Relaxed structures from a DFT study of the (11-20) twin boundary in WC-type MoP

They can include metastable forms and reference structures, such as a clean host or a free molecule. Learned potentials proposed many of the starting structures, and made any amorphous part.

One form of the boundary (MoP), relaxed in r2SCAN:
{"group": "Pnma", "cell": {"a": 5.604, "b": 3.181, "c": 26.797}, "sites": [["Mo", "4c", 0.0748, 0.25, 0.4561], ["Mo", "4c", 0.0885, 0.25, 0.0996], ["Mo", "4c", 0.0937, 0.25, 0.2188], ["Mo", "4c", 0.0954, 0.25, 0.3401], ["P", "4c", 0.2365, 0.25, 0.6586], ["P", "4c", 0.2391, 0.25, 0.9007], ["P", "4c", 0.2397, 0.75, 0.0353], ["P", "4c", 0.2401, 0.25, 0.7795]]}

The cleaved cell (16 Mo and 16 P atoms, net moment 3.9 μB), relaxed in r2SCAN:
32
Lattice="5.6036 0 0 0 3.1813 0 0 0 39.7969" pbc="T T F"
P 2.743 2.392 7.39
Mo 4.552 0.801 7.776
Mo 1.935 0.801 9.163
P 0.091 2.392 9.158
Mo 4.747 0.801 10.78
P 2.878 2.392 10.761
Mo 1.927 0.801 12.37
P 0.053 2.392 12.405
Mo 4.729 0.801 14.034
P 2.859 2.392 13.993
Mo 1.935 0.801 15.615
P 0.075 2.392 15.648
Mo 4.698 0.801 17.231
P 2.861 2.392 17.241
Mo 1.818 0.801 18.721
P 5.543 2.392 18.952
P 2.856 0.801 20.845
Mo 0.978 2.392 21.076
P 5.539 0.801 22.556
Mo 3.701 2.392 22.566
P 2.722 0.801 24.149
Mo 0.861 2.392 24.182
P 5.54 0.801 25.804
Mo 3.67 2.392 25.763
P 2.744 0.801 27.392
Mo 0.869 2.392 27.427
P 5.522 0.801 29.036
Mo 3.652 2.392 29.017
P 2.705 0.801 30.639
Mo 0.861 2.392 30.634
Mo 3.848 2.392 32.021
P 0.054 0.801 32.407
